Relaxed structures from a DFT study of an O vacancy near the interface of amorphous SiO2 on amorphous InGaZnO4 (model 2)

They can include metastable forms and reference structures, such as a clean host or a free molecule. Learned potentials proposed many of the starting structures, and made any amorphous part.

A periodic cell (Ga40In40O299Si70Zn40, charge +2), relaxed in HSE06:
489
Lattice="11 11 0 -11 11 0 0 0 26.7144" pbc="T T T"
In 0.029 9.034 0.023
In -2.607 5.733 0.058
O -7.446 9.087 0.106
O -4.043 12.39 0.083
In 0.014 20.079 0.073
O 3.554 9.098 0.164
Zn -1.984 12.14 0.161
Zn 8.993 12.189 0.216
O 6.936 12.453 0.185
O -3.781 14.893 0.442
Zn -0.281 3.529 0.61
O -3.774 3.95 0.559
Zn -0.325 14.54 0.574
O -4.256 6.885 0.715
O 6.667 6.879 0.706
O -4.179 9.446 0.866
O 6.852 9.471 0.909
O -1.233 10.542 0.917
Zn -5.136 11.098 0.887
O 9.755 10.598 0.968
Zn 5.875 11.114 0.964
Ga -8.437 10.556 1.081
Ga 2.542 10.562 1.131
Zn 2.706 18.597 1.204
Zn 2.689 7.615 1.255
O -1.201 7.818 1.265
O -1.179 18.927 1.37
Zn 2.341 2.605 1.684
O 3.97 6.284 1.699
O -1.516 13.395 1.702
Zn 2.326 13.618 1.737
O 4.015 17.293 1.707
O -1.495 2.44 1.76
O 1.452 9.21 1.82
O -6.757 11.047 1.792
O 4.222 11.084 1.824
O 1.503 20.206 1.8
O 0.988 4.114 2.023
O 0.961 15.114 1.974
O -1.984 16.374 1.965
O -1.929 5.356 2.081
O -9.359 11.89 2.119
In -2.454 9.211 2.172
O 1.629 11.897 2.179
Zn -0.25 6.543 2.314
In 8.542 9.281 2.268
Zn -0.251 17.552 2.276
Zn -0.427 0.792 2.399
Zn -0.426 11.768 2.382
In -3.11 14.485 2.493
In -3.098 3.474 2.606
In -5.22 6.695 2.582
In 5.728 6.689 2.58
O -7.469 14.371 2.909
O 1.534 17.859 2.908
O 1.512 6.865 2.956
O 3.427 14.368 3.085
In 2.862 5.278 3.181
In 2.898 16.331 3.204
O -4.388 13.058 3.297
O -3.497 7.692 3.424
O 7.462 7.686 3.41
O -2.01 10.799 3.444
O 6.592 13.096 3.432
Ga -6.424 10.318 3.483
Ga 4.54 10.332 3.502
O 8.926 10.885 3.516
Ga 1.627 8.628 3.643
O -4.238 16.11 3.617
Ga 1.672 19.61 3.616
O -4.22 5.129 3.668
O -7.431 8.803 3.728
O 3.523 8.819 3.737
Ga -2.503 17.038 3.718
In 0.081 3.652 3.814
Ga -2.477 6.031 3.819
O -4.623 10.245 3.761
O 6.339 10.257 3.781
In 0.102 14.652 3.78
Zn -6.185 13.433 3.98
Zn 4.792 13.449 4.077
O 0.19 1.679 4.212
Ga -3.533 11.694 4.193
Zn -9.068 11.84 4.198
O 0.104 12.686 4.224
Zn 1.89 11.895 4.296
O -1.853 15.079 4.26
O -0.909 17.728 4.31
O -1.832 4.102 4.397
O 4.436 6.307 4.4
O -0.903 6.747 4.429
Ga 7.371 11.718 4.417
O 4.471 17.316 4.43
O -7.133 11.673 4.504
O 0.917 10.049 4.633
O 3.849 11.669 4.581
O 0.944 21.037 4.585
O 1.532 4.672 5.09
Zn -4.077 8.745 5.094
Zn 6.885 8.702 5.077
Zn -0.927 11.093 5.125
Zn 10.104 11.16 5.108
O 1.49 15.724 5.098
Ga -5.287 16.163 5.295
Ga 3.711 7.738 5.441
Ga 5.762 16.225 5.354
Ga -7.245 7.787 5.464
O -2.439 12.357 5.542
O -6.487 14.713 5.485
O 1.823 18.804 5.516
O 1.79 7.822 5.551
O 8.646 12.408 5.634
O 4.561 14.742 5.654
O 5.045 9.014 5.961
O -5.936 9.077 5.982
O 8.319 9.603 6.026
Ga 2.771 3.638 6.107
In 0.279 6.37 6.119
O -4.296 6.806 6.13
O 6.613 6.755 6.102
O -2.621 9.602 6.072
Ga 2.753 14.732 6.111
In 0.22 17.392 6.052
O 2.194 12.98 6.19
In -2.095 14.31 6.214
O 6.203 12.007 6.255
O -8.634 12.827 6.308
In -1.971 3.314 6.396
O -3.938 4.302 6.434
O -4.049 15.227 6.417
Ga 1.124 20.532 6.419
Ga 1.121 9.522 6.47
In 4.418 10.999 6.536
O -4.921 12.038 6.455
In -6.761 11.165 6.567
O 0.003 0.014 6.888
O -0.017 11.014 6.912
O -1.501 16.324 6.87
O 3.933 6.724 7.035
O 4.061 17.721 7.039
O -1.436 5.389 7.137
Zn -3.199 11.393 7.203
Ga -3.265 16.825 7.244
Ga -3.238 5.879 7.344
O -8.281 9.851 7.266
O 2.715 9.94 7.279
Zn 7.909 11.447 7.253
Zn 6.188 13.738 7.253
Ga 0.856 1.548 7.393
O -0.135 3.09 7.398
Ga 0.852 12.536 7.376
O -0.106 19.369 7.368
Zn 5.538 7.744 7.491
Zn -5.372 7.854 7.49
O -0.069 8.367 7.484
Zn -4.835 13.701 7.476
Ga -1.915 19.871 7.474
Ga -1.87 8.894 7.554
O -0.291 14.014 7.702
O 2.889 4.112 7.867
O 2.683 15.186 7.923
O -2.907 13.323 8.011
O 8.073 13.328 8.133
O 1.138 17.235 8.115
O 1.091 6.119 8.206
O -2.74 18.436 8.276
Ga 2.979 5.929 8.356
O -2.776 7.514 8.39
Ga 3.037 17.084 8.368
O 4.465 11.621 8.588
Zn -0.091 4.591 8.662
O -2.503 10.213 8.727
O 8.448 10.161 8.695
O -6.74 11.63 8.714
Zn 0.678 15.444 8.71
Zn 3.426 13.521 8.791
Zn -7.69 13.493 8.851
O 5.437 8.797 9.026
O 1.744 12.479 8.975
O 5.416 14.121 8.975
O -3.782 16.298 8.994
O -3.844 5.389 9.079
O -5.538 8.733 9.137
O -9.44 12.492 9.081
Ga -1.667 13.886 9.148
Ga 0.71 18.897 9.15
In -7.42 9.701 9.201
In 3.517 9.737 9.198
Ga 0.674 7.84 9.291
O -5.54 13.968 9.251
O 2.593 7.772 9.639
O 2.638 18.773 9.572
Ga -2.199 17.206 9.701
Ga -2.392 2.74 9.816
O 4.166 5.741 9.797
Ga -5.307 15.674 9.845
Ga -2.322 6.275 9.877
Zn 9.936 10.618 9.894
Ga 5.676 15.685 9.913
O 4.111 16.707 9.879
O 0.638 20.66 9.939
Zn -1.049 10.623 10.011
O -1.328 15.514 9.995
In 7.157 8.965 10.124
In -3.802 9.124 10.147
O 0.609 9.598 10.107
O -0.934 12.572 10.138
O -1.581 4.443 10.167
O -0.64 18.21 10.152
O -1.074 1.536 10.274
O -0.678 7.092 10.272
In 5.309 12.322 10.41
Ga 0.846 12.968 10.462
Ga 0.679 2.044 10.553
In -6.099 12.236 10.736
O 1.199 14.835 10.67
O -7.601 13.627 10.83
O 3.717 13.59 10.786
O 0.935 3.86 10.904
O -4.527 10.962 11.031
Ga 3.671 7.068 11.136
O 3.52 10.594 11.095
O 7.335 13.158 11.077
O -3.073 18.137 11.075
O -7.378 10.485 11.214
O 6.186 10.581 11.246
Ga 3.683 18.091 11.187
O -3.156 7.206 11.26
O 8.809 9.767 11.374
O -2.139 9.709 11.456
Ga 2.887 14.964 11.561
Ga 2.628 3.974 11.692
In -9.416 10.136 11.724
O -5.032 15.733 11.656
O 5.325 7.735 11.805
Zn -0.32 15.68 11.773
O 5.924 15.744 11.753
In 1.615 10.09 11.898
Zn -0.491 4.733 11.96
O 0.964 12.069 11.986
O 0.938 1.103 12.115
O -5.806 7.834 12.077
In -1.295 18.975 12.104
O 2.969 5.717 12.256
In 7.774 11.418 12.29
O 2.969 16.688 12.273
O 2.583 19.238 12.293
In -1.386 7.974 12.395
O 2.789 8.347 12.427
In 4.638 9.563 12.552
In -3.282 11.122 12.615
Zn -4.322 14.323 12.661
Zn 6.829 14.338 12.715
In -4.232 17.346 12.655
O -0.25 17.299 12.742
In -4.33 6.409 12.82
O -2.731 13.104 12.76
O -0.211 6.35 12.892
O -5.627 13.008 13.044
In -6.785 9.454 13.058
Zn 1.444 17.919 13.155
O 0.213 20.146 13.186
Zn 1.455 7.147 13.316
O -0.426 14.333 13.286
O 2.809 14.353 13.3
O 6.187 12.681 13.409
O 2.514 3.484 13.473
O 0.333 9.026 13.474
O -2.917 15.508 13.514
O -0.772 3.358 13.573
O -3.03 4.595 13.694
Si -1.976 14.2 13.74
O -2.806 18.56 13.696
In 1.259 13.011 13.79
In 0.907 2.135 13.881
O -8.617 10.428 13.856
O -2.841 7.441 14.006
O -5.377 10.647 13.987
O 1.955 10.959 14.024
O 8.723 11.272 14.008
O -2.351 10.345 14.154
O 5.4 10.366 14.215
In 3.499 5.09 14.258
In 3.472 15.987 14.292
O 5.409 6.081 14.375
Si -5.63 12.186 14.447
Si 1.023 20.807 14.444
O -5.752 6.141 14.464
Si -1.874 3.939 14.648
Si 0.96 9.919 14.723
Si 5.553 11.89 14.689
O -10.925 10.988 15.044
O 2.312 6.555 15.112
O 2.121 17.367 15.081
O 4.145 12.558 15.166
Si 9.465 10.709 15.271
O -7.003 12.425 15.259
O -2.015 13.68 15.295
Si -2.64 18.812 15.257
O -4.44 12.725 15.442
O -2.604 2.797 15.548
O -7.095 8.202 15.486
Si -2.973 7.72 15.601
O 4.311 8.131 15.649
Si -1.751 10.319 15.608
O -0.177 10.697 15.556
O 1.718 13.675 15.643
O 1.285 19.755 15.633
O -1.788 20.124 15.554
Si 5.477 7.028 15.715
Si -5.811 7.205 15.709
O 1.517 2.404 15.752
O -1.083 4.846 15.765
O -4.539 8.15 15.804
O 1.759 8.997 15.766
O 6.9 7.742 15.95
O 6.511 12.01 15.991
Si 2.417 18.683 15.989
Si 2.765 7.805 16.065
Si -7.96 13.355 16.148
Si 3.207 13.433 16.123
O -1.804 17.611 16.067
O 3.782 3.906 16.152
O -1.939 8.814 16.161
Si -3.023 12.821 16.234
O 3.996 14.955 16.19
Si 7.894 12.618 16.537
O -2.811 6.472 16.607
O -2.466 11.366 16.595
O 9.033 11.474 16.612
O 5.179 6.01 16.93
O -6.109 6.289 16.998
Si -1.618 5.522 17.148
Si 4.545 4.627 17.439
Si 4.783 15.739 17.43
Si -1.836 16.986 17.49
O 2.782 7.547 17.64
O 3.152 12.907 17.626
O 2.424 18.513 17.578
O -7.916 12.906 17.681
O -3.045 13.514 17.701
O 6.224 15.132 17.67
O -5.264 14.693 17.946
O -3.012 16.082 17.927
O -0.514 6.316 18.03
O 7.705 13.093 18.068
O -2.242 4.471 18.191
O 0.744 11.846 18.398
O 0.689 0.744 18.465
Si -3.76 14.695 18.484
O -0.692 17.324 18.471
Si -3.53 3.598 18.57
O 3.532 4.874 18.633
O 3.89 15.62 18.744
Si -9.037 12.73 18.823
Si 2.036 12.792 18.775
Si 2.596 18.884 19.143
Si 2.648 7.946 19.196
O -1.118 9.833 19.219
O 1.375 3.155 19.279
O 1.451 14.229 19.257
O -8.019 9.421 19.407
O -1.164 20.727 19.392
O 3.074 9.47 19.491
Si -0.134 6.618 19.591
O 1.143 7.596 19.619
Si 10.827 11.017 19.642
Si -0.122 11.086 19.551
O 3.717 17.983 19.834
O 1.199 18.483 19.842
O 2.913 12.105 19.947
O -8.145 12.033 19.984
Si -0.1 17.589 20.014
Si 3.775 5.443 20.144
O 3.627 7.036 20.092
O -3.657 14.712 20.078
O 7.195 14.678 20.143
Si 3.9 16.423 20.157
O -1.043 12.174 20.344
O -1.082 1.12 20.422
O 0.173 5.218 20.367
O -1.273 7.476 20.373
Si -8.447 10.542 20.513
Si 2.594 10.632 20.519
Si 1.239 4.024 20.637
Si -1.684 9.029 20.555
O 0.997 10.52 20.583
O 0.167 16.12 20.605
O -5.719 16.184 20.595
O -10.041 10.433 20.652
Si 1.34 14.977 20.688
O -1.198 18.48 20.77
Si -1.684 20.031 20.803
O -3.27 9.088 20.923
O 5.305 16.334 20.876
O 2.663 4.707 21.038
O 2.705 15.779 21.022
O 7.723 9.062 21.1
Si -4.514 15.399 21.302
Si 6.487 15.39 21.41
O 0.905 2.952 21.794
O -1.142 10.004 21.792
Si -1.568 11.61 21.78
O 1.086 13.839 21.793
O -7.776 10.363 21.935
O -3.187 11.562 21.888
Si 9.374 11.652 21.885
O 9.84 10.057 21.981
O 3.202 10.544 21.98
O 7.758 11.563 21.987
O -3.606 16.441 22.102
O -3.522 5.338 22.212
Si -3.71 10.031 22.198
O -5.166 14.259 22.215
O -5.298 9.898 22.293
Si 7.231 10.042 22.332
O 5.81 14.237 22.299
O 5.644 9.899 22.381
O -0.909 12.525 22.927
O -1.007 1.633 22.994
Si -6.578 10.588 22.97
Si 4.379 10.631 23.054
Si 0.444 2.338 23.205
Si 0.505 13.275 23.187
O -2.204 7.387 23.317
O -6.198 12.118 23.278
O -1.374 16.043 23.343
O -1.28 5.017 23.402
Si -2.771 16.872 23.429
O -2.269 18.419 23.352
Si -2.678 5.841 23.489
O 4.854 12.109 23.467
Si -5.737 13.622 23.564
O -3.103 9.733 23.677
Si 5.275 13.639 23.672
O 7.835 9.75 23.815
O -9.654 12.239 24.005
O 1.425 12.255 24.052
O -7.069 14.373 24.148
O 3.926 14.385 24.219
O 0.462 14.52 24.191
O 0.547 3.526 24.277
O 1.004 6.049 24.298
Si -2.107 8.634 24.345
O -7.053 9.921 24.346
O 0.93 17.036 24.276
O 3.836 9.913 24.377
Si -2.143 19.634 24.417
Si -0.155 4.943 24.525
Si -0.239 15.929 24.462
O -4.573 13.756 24.688
O 3.295 7.35 24.843
O -0.663 9.107 24.805
O 6.429 13.837 24.797
O -3.534 16.569 24.784
O 3.204 18.376 24.775
O -3.396 5.588 24.882
O -0.698 20.108 24.859
Si -6.981 8.664 25.342
Si 2.116 6.396 25.414
O -5.411 8.28 25.431
Si 4.024 8.691 25.396
Si 2.047 17.412 25.383
O 5.618 8.417 25.459
Si 1.193 1.292 25.636
Si 3.459 3.525 25.683
O -2.827 8.158 25.747
Si 1.221 12.304 25.672
Si 3.449 14.569 25.745
O -2.824 19.074 25.812
O 2.792 4.971 25.923
O 2.75 16.008 25.922
O -0.829 15.932 25.989
O -0.732 4.957 26.058
O -0.219 1.856 26.185
O 2.369 2.382 26.225
O -9.461 10.837 26.243
O -0.211 12.859 26.16
O 1.553 10.852 26.283
O 2.366 13.417 26.286
Si -4.657 13.839 26.305
Si 6.336 13.914 26.414
Si -4.241 8.218 26.508
O 1.357 7.18 26.601
Si 6.753 8.245 26.56
O -6.247 14.134 26.617
O 1.316 18.185 26.591
O 4.737 14.223 26.708
In -2.72 16.705 26.668

A periodic cell (Ga40In40O299Si70Zn40, charge +1, net moment 1 μB), relaxed in HSE06:
489
Lattice="11 11 0 -11 11 0 0 0 26.7144" pbc="T T T"
In -2.616 5.722 0.05
In 0.03 9.034 0.026
O -7.44 9.09 0.108
O -4.043 12.387 0.079
In 0.014 20.079 0.072
O 3.552 9.098 0.163
Zn -1.984 12.139 0.154
Zn 8.993 12.187 0.212
O 6.933 12.448 0.187
O -3.78 14.889 0.438
Zn -0.282 3.528 0.607
O -3.779 3.944 0.558
Zn -0.325 14.539 0.569
O -4.257 6.881 0.716
O 6.668 6.875 0.705
O -4.176 9.443 0.865
O 6.851 9.466 0.91
O -1.234 10.543 0.915
Zn -5.136 11.094 0.881
O 9.756 10.6 0.97
Zn 5.873 11.106 0.963
Ga -8.435 10.559 1.08
Ga 2.54 10.565 1.125
Zn 2.708 18.6 1.204
Zn 2.689 7.614 1.252
O -1.195 7.824 1.275
O -1.174 18.933 1.378
Zn 2.342 2.609 1.674
O 3.971 6.283 1.698
O -1.517 13.395 1.697
Zn 2.324 13.619 1.732
O 4.015 17.293 1.707
O -1.499 2.439 1.755
O 1.452 9.212 1.816
O -6.754 11.048 1.793
O 4.22 11.083 1.824
O 1.505 20.209 1.8
O 0.985 4.116 2.02
O 0.959 15.114 1.974
O -1.987 16.375 1.96
O -1.933 5.355 2.075
O -9.355 11.894 2.118
In -2.453 9.211 2.174
O 1.629 11.898 2.177
Zn -0.249 6.537 2.311
In 8.542 9.283 2.269
Zn -0.25 17.549 2.272
Zn -0.425 0.794 2.397
Zn -0.427 11.77 2.378
In -3.111 14.484 2.487
In -3.1 3.47 2.605
In -5.221 6.694 2.584
In 5.729 6.688 2.578
O -7.47 14.371 2.903
O 1.535 17.86 2.905
O 1.513 6.865 2.951
O 3.428 14.368 3.077
In 2.863 5.279 3.182
In 2.896 16.331 3.203
O -4.388 13.059 3.297
O -3.497 7.69 3.424
O 7.462 7.685 3.41
O -2.012 10.8 3.443
O 6.59 13.096 3.436
Ga -6.424 10.318 3.484
Ga 4.538 10.333 3.502
O 8.922 10.886 3.518
Ga 1.625 8.628 3.64
O -4.24 16.108 3.614
Ga 1.671 19.611 3.615
O -4.221 5.127 3.667
O -7.431 8.803 3.728
O 3.521 8.819 3.735
Ga -2.503 17.036 3.714
In 0.081 3.654 3.814
Ga -2.477 6.029 3.815
O -4.622 10.244 3.762
O 6.337 10.257 3.78
In 0.101 14.653 3.78
Zn -6.187 13.432 3.977
Zn 4.788 13.449 4.077
O 0.187 1.679 4.205
Ga -3.535 11.694 4.194
Zn -9.068 11.844 4.202
O 0.101 12.685 4.22
Zn 1.888 11.896 4.295
O -1.855 15.074 4.255
O -0.908 17.723 4.306
O -1.835 4.099 4.394
O 4.435 6.308 4.397
O -0.901 6.739 4.426
Ga 7.368 11.718 4.423
O 4.469 17.316 4.428
O -7.131 11.672 4.507
O 0.916 10.049 4.63
O 3.848 11.668 4.583
O 0.944 21.039 4.584
O 1.533 4.673 5.085
Zn -4.079 8.743 5.096
Zn 6.885 8.701 5.077
Zn -0.929 11.089 5.125
Zn 10.103 11.162 5.107
O 1.49 15.725 5.095
Ga -5.287 16.161 5.293
Ga 3.71 7.738 5.44
Ga 5.759 16.223 5.354
Ga -7.248 7.787 5.463
O 1.788 7.821 5.547
O -2.44 12.354 5.543
O -6.491 14.714 5.479
O 1.821 18.804 5.513
O 8.646 12.408 5.637
O 4.556 14.742 5.65
O 5.045 9.012 5.957
O -5.936 9.075 5.981
O 8.318 9.601 6.029
Ga 2.769 3.64 6.107
In 0.276 6.37 6.123
O 6.611 6.749 6.1
O -4.301 6.803 6.13
O -2.618 9.598 6.067
Ga 2.75 14.734 6.115
In 0.217 17.394 6.054
O 2.189 12.983 6.184
In -2.095 14.307 6.212
O 6.205 12.003 6.255
O -8.641 12.829 6.297
In -1.971 3.315 6.398
O -3.941 4.298 6.432
O -4.051 15.221 6.413
Ga 1.121 20.533 6.42
Ga 1.121 9.52 6.469
In 4.419 10.995 6.54
O -4.921 12.037 6.457
In -6.76 11.162 6.573
O 0.004 0.018 6.885
O -0.015 11.014 6.909
O -1.503 16.32 6.858
O 3.93 6.725 7.033
O 4.053 17.719 7.037
O -1.44 5.387 7.134
Zn -3.199 11.392 7.208
Ga -3.265 16.819 7.243
Ga -3.241 5.878 7.344
O -8.282 9.849 7.265
O 2.715 9.935 7.279
Zn 7.913 11.443 7.259
Zn 6.192 13.733 7.257
Ga 0.857 1.552 7.394
O -0.133 3.095 7.396
Ga 0.851 12.536 7.375
O -0.11 19.37 7.365
Zn 5.54 7.74 7.489
Zn -5.378 7.849 7.491
O -0.072 8.365 7.479
Zn -4.835 13.7 7.483
Ga -1.92 19.868 7.48
Ga -1.873 8.892 7.555
O -0.293 14.012 7.696
O 2.891 4.115 7.865
O 2.679 15.188 7.925
O -2.908 13.321 8.011
O 8.072 13.326 8.134
O 1.13 17.235 8.116
O 1.088 6.115 8.201
O -2.745 18.427 8.268
Ga 2.978 5.933 8.358
O -2.782 7.513 8.388
Ga 3.03 17.088 8.371
O 4.465 11.618 8.59
Zn -0.089 4.587 8.676
O -2.506 10.211 8.725
O 8.443 10.154 8.701
O -6.741 11.627 8.717
Zn 0.665 15.448 8.72
Zn 3.426 13.524 8.796
Zn -7.681 13.501 8.856
O 5.438 8.8 9.018
O 1.748 12.476 8.97
O 5.412 14.119 8.973
O -3.775 16.284 8.992
O -3.846 5.387 9.076
O -5.544 8.733 9.134
O -9.431 12.499 9.076
Ga -1.666 13.883 9.146
In -7.43 9.701 9.207
In 3.516 9.731 9.201
O -5.549 13.972 9.25
Ga 0.703 18.9 9.156
Ga 0.671 7.837 9.292
O 2.589 7.764 9.635
O 2.631 18.769 9.57
Ga -2.2 17.209 9.704
Ga -2.393 2.729 9.821
O 4.172 5.744 9.793
Ga -2.325 6.271 9.88
Zn 9.928 10.605 9.912
Ga -5.303 15.676 9.852
Ga 5.674 15.683 9.911
O 4.116 16.714 9.873
O 0.644 20.669 9.931
Zn -1.057 10.619 10.019
O -1.315 15.516 9.98
In 7.144 8.952 10.143
In -3.811 9.121 10.148
O 0.605 9.595 10.104
O -0.929 12.567 10.128
O -1.588 4.435 10.17
O -0.658 18.231 10.151
O -1.066 1.53 10.259
O -0.683 7.086 10.264
In 5.305 12.315 10.419
Ga 0.849 12.96 10.461
Ga 0.685 2.038 10.552
O 1.2 14.825 10.667
In -6.111 12.227 10.755
O -7.608 13.627 10.835
O 3.72 13.589 10.788
O 0.929 3.859 10.896
O -4.533 10.955 11.027
Ga 3.674 7.058 11.142
O 3.517 10.585 11.096
O 7.335 13.142 11.077
O -3.086 18.127 11.072
O -7.385 10.476 11.219
Ga 3.682 18.083 11.193
O -3.16 7.201 11.261
O 6.176 10.572 11.251
O 8.8 9.76 11.383
O -2.148 9.702 11.451
Ga 2.879 14.954 11.572
Ga 2.618 3.97 11.703
In -9.425 10.128 11.73
O -5.03 15.738 11.658
O 5.931 15.737 11.746
O 5.327 7.735 11.799
Zn -0.326 15.659 11.778
In 1.611 10.082 11.899
Zn -0.497 4.718 11.97
O 0.969 12.061 11.983
O 0.936 1.1 12.115
O -5.808 7.83 12.08
In -1.319 18.96 12.14
O 2.966 5.711 12.258
In 7.755 11.399 12.311
O 2.976 16.677 12.275
O 2.58 19.228 12.292
In -1.397 7.974 12.408
O 2.782 8.338 12.424
In 4.628 9.549 12.563
In -3.304 11.106 12.628
O -2.742 13.082 12.731
Zn -4.329 14.314 12.654
Zn 6.834 14.33 12.712
In -4.223 17.34 12.685
O -0.239 17.287 12.714
In -4.337 6.4 12.821
O -0.218 6.347 12.883
O -5.643 13.002 13.032
In -6.799 9.439 13.076
Zn 1.436 17.918 13.17
O 0.214 20.133 13.184
Zn 1.453 7.13 13.317
O -0.436 14.303 13.266
O 2.791 14.346 13.308
O 6.171 12.684 13.404
O 2.497 3.483 13.479
O 0.325 9.018 13.465
O -2.92 15.476 13.501
O -0.769 3.352 13.579
O -3.028 4.582 13.694
Si -1.985 14.166 13.731
O -2.803 18.547 13.7
In 1.242 13 13.799
In 0.9 2.113 13.896
O -8.628 10.424 13.854
O -2.844 7.415 14.009
O -5.384 10.646 13.976
O 1.943 10.947 14.025
O 8.726 11.305 14.013
O -2.366 10.283 14.141
O 5.395 10.373 14.21
In 3.501 5.08 14.274
In 3.456 15.979 14.303
O 5.398 6.075 14.368
Si -5.64 12.186 14.442
Si 1.012 20.803 14.448
O -5.759 6.129 14.46
Si -1.875 3.93 14.653
Si 0.944 9.907 14.721
Si 5.544 11.893 14.689
O -10.936 10.989 15.034
O 2.297 6.546 15.108
O 2.119 17.371 15.078
O -7.017 12.417 15.25
O 4.136 12.556 15.169
Si 9.45 10.687 15.269
O -2.015 13.605 15.262
Si -2.604 18.742 15.295
O -4.45 12.721 15.428
O -7.099 8.198 15.469
O -0.199 10.689 15.542
O -1.786 20.11 15.514
O -2.601 2.793 15.559
Si -2.979 7.703 15.603
O 4.296 8.134 15.615
Si -1.771 10.297 15.601
O 1.71 13.655 15.649
O 1.286 19.76 15.637
Si 5.482 7.041 15.706
Si -5.819 7.198 15.702
O 1.517 2.406 15.761
O -1.087 4.846 15.767
O -4.544 8.141 15.795
O 1.738 8.982 15.763
O 6.888 7.765 15.906
O 6.505 12.016 15.986
O -1.79 17.562 16.021
Si 2.412 18.684 15.994
Si 2.762 7.799 16.054
Si 3.198 13.424 16.131
O 3.788 3.898 16.155
O -1.938 8.789 16.162
Si -3.037 12.807 16.239
Si -7.958 13.354 16.154
O 3.984 14.95 16.195
Si 7.894 12.607 16.538
O -2.827 6.456 16.613
O -2.508 11.33 16.579
O 9.023 11.458 16.611
O 5.132 6.034 16.913
O -6.114 6.284 16.992
Si -1.626 5.514 17.151
Si -1.523 16.579 17.283
Si 4.569 4.63 17.436
Si 4.774 15.737 17.432
O 2.782 7.55 17.631
O 3.153 12.898 17.634
O 2.446 18.522 17.577
O -7.912 12.89 17.682
O -3.059 13.494 17.694
O 6.218 15.126 17.66
O -5.228 14.721 17.923
O -2.958 16.105 17.91
O -0.526 6.313 18.032
O 7.697 13.084 18.068
O -2.247 4.46 18.193
O 0.746 11.838 18.403
Si -3.695 14.765 18.437
O -0.728 17.418 18.418
O 0.689 0.747 18.472
Si -3.542 3.591 18.564
O 3.545 4.859 18.631
Si -9.032 12.726 18.827
Si 2.033 12.793 18.783
O 3.893 15.621 18.752
Si 2.65 7.94 19.188
O -1.122 9.831 19.224
Si 2.573 18.885 19.151
O 1.379 3.154 19.276
O 1.453 14.226 19.255
O -8.031 9.424 19.414
O -1.17 20.748 19.393
O 3.073 9.466 19.489
Si -0.134 6.617 19.59
O 1.141 7.595 19.607
Si 10.822 11.025 19.65
Si -0.122 11.084 19.554
O 3.712 17.991 19.833
O 1.187 18.484 19.841
Si -0.154 17.602 19.912
O -8.142 12.035 19.992
O 2.909 12.1 19.956
Si 3.785 5.435 20.138
O 3.621 7.028 20.085
O -3.655 14.708 20.05
O 7.174 14.682 20.135
Si 3.88 16.433 20.162
O -1.086 1.135 20.428
O 0.175 5.217 20.365
O -1.27 7.475 20.38
O -1.04 12.169 20.352
Si -8.454 10.543 20.519
Si 2.592 10.623 20.518
Si 1.245 4.025 20.632
Si -1.683 9.028 20.56
O 0.995 10.509 20.586
O 0.139 16.137 20.555
O -5.72 16.186 20.609
O -10.047 10.455 20.671
Si 1.302 15.009 20.667
O -1.185 18.492 20.782
Si -1.688 20.023 20.789
O -3.268 9.083 20.932
O 5.284 16.337 20.892
O 2.664 4.707 21.035
O 2.681 15.789 21.017
O 7.717 9.069 21.098
Si -4.494 15.389 21.27
Si 6.472 15.393 21.405
O 0.904 2.956 21.794
O -1.143 10.001 21.8
Si -1.567 11.61 21.786
O 1.055 13.87 21.785
O -7.776 10.363 21.94
O -3.185 11.558 21.9
Si 9.369 11.651 21.884
O 9.826 10.059 21.978
O 3.199 10.53 21.981
O 7.752 11.571 22
O -3.603 16.429 22.098
O -3.527 5.336 22.205
Si -3.709 10.027 22.204
O -5.147 14.252 22.201
O -5.296 9.896 22.3
Si 7.236 10.042 22.33
O 5.809 14.235 22.299
O 5.647 9.903 22.389
O -0.91 12.526 22.934
O -1.008 1.631 22.998
Si -6.577 10.592 22.97
Si 4.377 10.629 23.052
Si 0.442 2.336 23.199
Si 0.5 13.29 23.177
O -2.203 7.378 23.32
O -6.196 12.121 23.278
O -1.373 16.035 23.348
O -1.286 5.007 23.4
Si -2.772 16.865 23.418
O -2.269 18.412 23.358
Si -2.684 5.833 23.484
O 4.836 12.112 23.466
Si -5.726 13.627 23.547
O -3.104 9.723 23.685
Si 5.27 13.637 23.669
O 7.831 9.746 23.819
O -9.652 12.239 24.002
O 1.426 12.265 24.041
O -7.058 14.378 24.138
O 3.927 14.393 24.219
O 0.466 14.521 24.202
O 0.546 3.522 24.277
O 0.998 6.047 24.298
Si -2.106 8.626 24.347
O 0.931 17.039 24.279
O -7.047 9.927 24.352
O 3.836 9.915 24.38
Si -2.143 19.63 24.413
Si -0.158 4.937 24.521
Si -0.238 15.932 24.462
O -4.568 13.752 24.682
O 3.289 7.351 24.843
O -0.662 9.098 24.809
O 6.424 13.829 24.797
O -3.536 16.564 24.778
O 3.205 18.381 24.778
O -3.405 5.579 24.874
O -0.701 20.108 24.863
Si -6.978 8.667 25.343
Si 2.114 6.394 25.412
O -5.409 8.279 25.433
Si 4.022 8.691 25.395
Si 2.048 17.415 25.383
O 5.615 8.412 25.462
Si 1.196 1.293 25.631
Si 3.465 3.524 25.671
Si 1.22 12.308 25.66
Si 3.448 14.573 25.743
O -2.823 8.143 25.75
O -2.822 19.071 25.815
O 2.794 4.969 25.915
O 2.753 16.013 25.926
O -0.824 15.937 25.992
O -0.738 4.953 26.055
O -0.215 1.854 26.186
O 2.373 2.384 26.218
O -9.458 10.839 26.242
O -0.212 12.857 26.158
O 1.555 10.857 26.276
O 2.363 13.421 26.283
Si -4.655 13.836 26.297
Si 6.331 13.907 26.413
Si -4.239 8.213 26.508
O 1.355 7.174 26.602
Si 6.755 8.241 26.559
O -6.245 14.133 26.61
O 1.318 18.189 26.593
O 4.733 14.22 26.709
In -2.722 16.701 26.656
